Relaxed structures: P63/mmc MoTe2(0001) on P63/mmc WS2(0001)

7 cells of MoTe2(0001) on 9 of WS2(0001), with [1-540] along [11-20]; the film is strained by +1.3% and +1.3% in the plane and −1.0% along its normal. The learned potential PET-MAD placed the film on the substrate, for up to three pairs of terminations. DFT then relaxed up to 6 Å on each side of the interface, with the rest of the substrate held and the rest of the film rigid, and the same atoms of each slab alone.

The interface (28 Mo, 72 S, 56 Te and 36 W atoms), relaxed in r2SCAN+rVV10:
192
Lattice="9.5022 0 0 -4.7511 8.2292 0 0 0 64" pbc="T T F"
S 1.585 0.913 7.184
S 4.752 0.913 7.184
S 7.92 0.913 7.184
S 0.001 3.656 7.184
S 3.169 3.656 7.184
S 6.336 3.656 7.184
S -1.583 6.399 7.184
S 1.585 6.399 7.184
S 4.752 6.399 7.184
W -0.001 1.827 8.746
W 3.167 1.827 8.746
W 6.334 1.827 8.746
W -1.584 4.57 8.746
W 1.583 4.57 8.746
W 4.751 4.57 8.746
W -3.168 7.314 8.746
W 0 7.314 8.746
W 3.167 7.314 8.746
S 1.584 0.914 10.308
S 4.751 0.914 10.308
S 7.919 0.914 10.308
S 0 3.657 10.308
S 3.168 3.657 10.308
S 6.335 3.657 10.308
S -1.584 6.4 10.308
S 1.584 6.4 10.308
S 4.751 6.4 10.308
S 0 1.829 13.361
S 3.167 1.829 13.361
S 6.335 1.829 13.361
S -1.584 4.572 13.361
S 1.584 4.572 13.361
S 4.751 4.572 13.361
S -3.167 7.315 13.361
S 0 7.315 13.361
S 3.167 7.315 13.361
W 1.584 0.914 14.923
W 4.751 0.914 14.923
W 7.918 0.914 14.923
W 0 3.657 14.923
W 3.167 3.657 14.923
W 6.335 3.657 14.923
W -1.584 6.401 14.923
W 1.584 6.401 14.923
W 4.751 6.401 14.923
S 0 1.829 16.485
S 3.167 1.829 16.485
S 6.335 1.829 16.485
S -1.584 4.572 16.485
S 1.584 4.572 16.485
S 4.751 4.572 16.485
S -3.167 7.315 16.485
S 0 7.315 16.485
S 3.167 7.315 16.485
S 1.584 0.914 19.571
S 4.751 0.914 19.571
S 7.918 0.914 19.571
S 0 3.657 19.571
S 3.167 3.657 19.571
S 6.335 3.657 19.571
S -1.584 6.401 19.571
S 1.584 6.401 19.571
S 4.751 6.401 19.571
W 0 1.829 21.133
W 3.167 1.829 21.133
W 6.335 1.829 21.133
W -1.584 4.572 21.133
W 1.584 4.572 21.133
W 4.751 4.572 21.133
W -3.167 7.315 21.133
W 0 7.315 21.133
W 3.167 7.315 21.133
S 1.584 0.914 22.694
S 4.751 0.914 22.694
S 7.918 0.914 22.694
S 0 3.657 22.694
S 3.167 3.657 22.694
S 6.335 3.657 22.694
S -1.584 6.401 22.694
S 1.584 6.401 22.694
S 4.751 6.401 22.694
S 0.002 1.831 25.747
S 3.178 1.833 25.746
S 6.341 1.827 25.747
S -1.585 4.567 25.74
S 1.588 4.568 25.749
S 4.75 4.574 25.747
S -3.165 7.322 25.737
S 0.011 7.312 25.739
S 3.172 7.318 25.747
W 1.592 0.921 27.304
W 4.76 0.91 27.306
W 7.924 0.916 27.312
W 0 3.658 27.309
W 3.172 3.658 27.315
W 6.333 3.657 27.308
W -1.581 6.4 27.294
W 1.591 6.396 27.308
W 4.756 6.406 27.306
S 0.007 1.832 28.876
S 3.183 1.824 28.872
S 6.338 1.827 28.876
S -1.592 4.577 28.86
S 1.581 4.567 28.878
S 4.754 4.582 28.875
S -3.155 7.324 28.854
S 0.003 7.303 28.857
S 3.174 7.317 28.876
Te 8.069 0.962 32.386
Te 1.956 2.144 32.397
Te 5.355 3.313 32.395
Te -0.736 4.49 32.402
Te 2.645 5.664 32.395
Te -3.474 6.829 32.409
Te -0.078 8.032 32.404
Mo 0.599 0.573 34.168
Mo 3.993 1.754 34.175
Mo 7.393 2.921 34.166
Mo 1.288 4.101 34.178
Mo 4.673 5.267 34.177
Mo -1.43 6.45 34.171
Mo 1.964 7.627 34.168
Te 8.07 0.964 35.945
Te -0.753 4.489 35.947
Te -3.468 6.841 35.947
Te -0.073 8.019 35.947
Te 1.958 2.137 35.951
Te 5.36 3.312 35.951
Te 2.641 5.67 35.952
Te 0.607 0.576 39.431
Te 4 1.752 39.431
Te 7.394 2.927 39.431
Te 1.286 4.103 39.431
Te 4.679 5.279 39.431
Te -1.429 6.454 39.431
Te 1.964 7.63 39.431
Mo 8.071 0.967 41.211
Mo 1.963 2.143 41.211
Mo 5.356 3.319 41.211
Mo -0.752 4.494 41.211
Mo 2.642 5.67 41.211
Mo -3.467 6.845 41.211
Mo -0.073 8.021 41.211
Te 0.607 0.575 42.991
Te 4 1.75 42.991
Te 7.394 2.926 42.991
Te 1.285 4.102 42.991
Te 4.679 5.277 42.991
Te -1.43 6.453 42.991
Te 1.964 7.628 42.991
Te 8.066 0.972 46.483
Te 1.957 2.147 46.483
Te 5.351 3.323 46.483
Te -0.757 4.498 46.483
Te 2.636 5.674 46.483
Te -3.472 6.849 46.483
Te -0.079 8.025 46.483
Mo 0.601 0.58 48.263
Mo 3.995 1.755 48.263
Mo 7.389 2.931 48.263
Mo 1.28 4.106 48.263
Mo 4.673 5.282 48.263
Mo -1.435 6.458 48.263
Mo 1.959 7.633 48.263
Te 8.066 0.969 50.043
Te 1.958 2.145 50.043
Te 5.351 3.321 50.043
Te -0.757 4.496 50.043
Te 2.637 5.672 50.043
Te -3.472 6.847 50.043
Te -0.078 8.023 50.043
Te 0.603 0.573 53.452
Te 3.996 1.749 53.452
Te 7.39 2.925 53.452
Te 1.281 4.1 53.452
Te 4.675 5.276 53.452
Te -1.433 6.451 53.452
Te 1.96 7.627 53.452
Mo 8.066 0.965 55.231
Mo 1.958 2.141 55.231
Mo 5.351 3.316 55.231
Mo -0.757 4.492 55.231
Mo 2.636 5.668 55.231
Mo -3.472 6.843 55.231
Mo -0.078 8.019 55.231
Te 0.603 0.572 57.006
Te 3.997 1.747 57.006
Te 7.391 2.923 57.006
Te 1.282 4.098 57.006
Te 4.676 5.274 57.006
Te -1.433 6.45 57.006
Te 1.961 7.625 57.006

The strained slab of P63/mmc MoTe2(0001) alone (28 Mo and 56 Te atoms), relaxed in r2SCAN+rVV10:
84
Lattice="9.5022 0 0 -4.7511 8.2292 0 0 0 38.4" pbc="T T F"
Te 8.083 0.961 6.939
Te 1.974 2.137 6.939
Te 5.368 3.312 6.939
Te -0.74 4.489 6.939
Te 2.654 5.664 6.939
Te -3.456 6.84 6.939
Te -0.061 8.015 6.938
Mo 0.617 0.572 8.716
Mo 4.011 1.747 8.716
Mo 7.404 2.923 8.715
Mo 1.296 4.099 8.715
Mo 4.689 5.274 8.716
Mo -1.419 6.449 8.715
Mo 1.974 7.625 8.716
Te 8.082 0.964 10.494
Te 1.974 2.139 10.494
Te 5.368 3.314 10.493
Te -0.741 4.49 10.493
Te 2.652 5.666 10.493
Te -3.456 6.841 10.493
Te -0.062 8.017 10.493
Te 0.615 0.568 13.886
Te 4.009 1.743 13.886
Te 7.403 2.919 13.886
Te 1.294 4.095 13.886
Te 4.688 5.27 13.886
Te -1.421 6.446 13.886
Te 1.973 7.621 13.886
Mo 8.08 0.959 15.667
Mo 1.971 2.135 15.667
Mo 5.365 3.31 15.667
Mo -0.744 4.486 15.667
Mo 2.65 5.661 15.667
Mo -3.458 6.837 15.667
Mo -0.065 8.012 15.667
Te 0.615 0.566 17.446
Te 4.009 1.742 17.446
Te 7.402 2.918 17.446
Te 1.294 4.093 17.446
Te 4.688 5.269 17.446
Te -1.421 6.444 17.446
Te 1.973 7.62 17.446
Te 8.075 0.963 20.938
Te 1.966 2.139 20.938
Te 5.36 3.314 20.938
Te -0.749 4.49 20.938
Te 2.645 5.665 20.938
Te -3.464 6.841 20.938
Te -0.07 8.017 20.938
Mo 0.61 0.571 22.719
Mo 4.003 1.747 22.719
Mo 7.397 2.922 22.719
Mo 1.288 4.098 22.719
Mo 4.682 5.274 22.719
Mo -1.426 6.449 22.719
Mo 1.967 7.625 22.719
Te 8.075 0.961 24.499
Te 1.966 2.137 24.499
Te 5.36 3.312 24.499
Te -0.749 4.488 24.499
Te 2.645 5.663 24.499
Te -3.463 6.839 24.499
Te -0.07 8.014 24.499
Te 0.611 0.565 27.908
Te 4.005 1.741 27.908
Te 7.398 2.916 27.908
Te 1.29 4.092 27.908
Te 4.684 5.267 27.908
Te -1.425 6.443 27.908
Te 1.969 7.619 27.908
Mo 8.075 0.957 29.686
Mo 1.966 2.132 29.686
Mo 5.36 3.308 29.686
Mo -0.749 4.484 29.686
Mo 2.645 5.659 29.686
Mo -3.464 6.835 29.686
Mo -0.07 8.01 29.686
Te 0.612 0.563 31.462
Te 4.006 1.739 31.462
Te 7.399 2.914 31.462
Te 1.291 4.09 31.462
Te 4.684 5.266 31.462
Te -1.424 6.441 31.462
Te 1.969 7.617 31.462
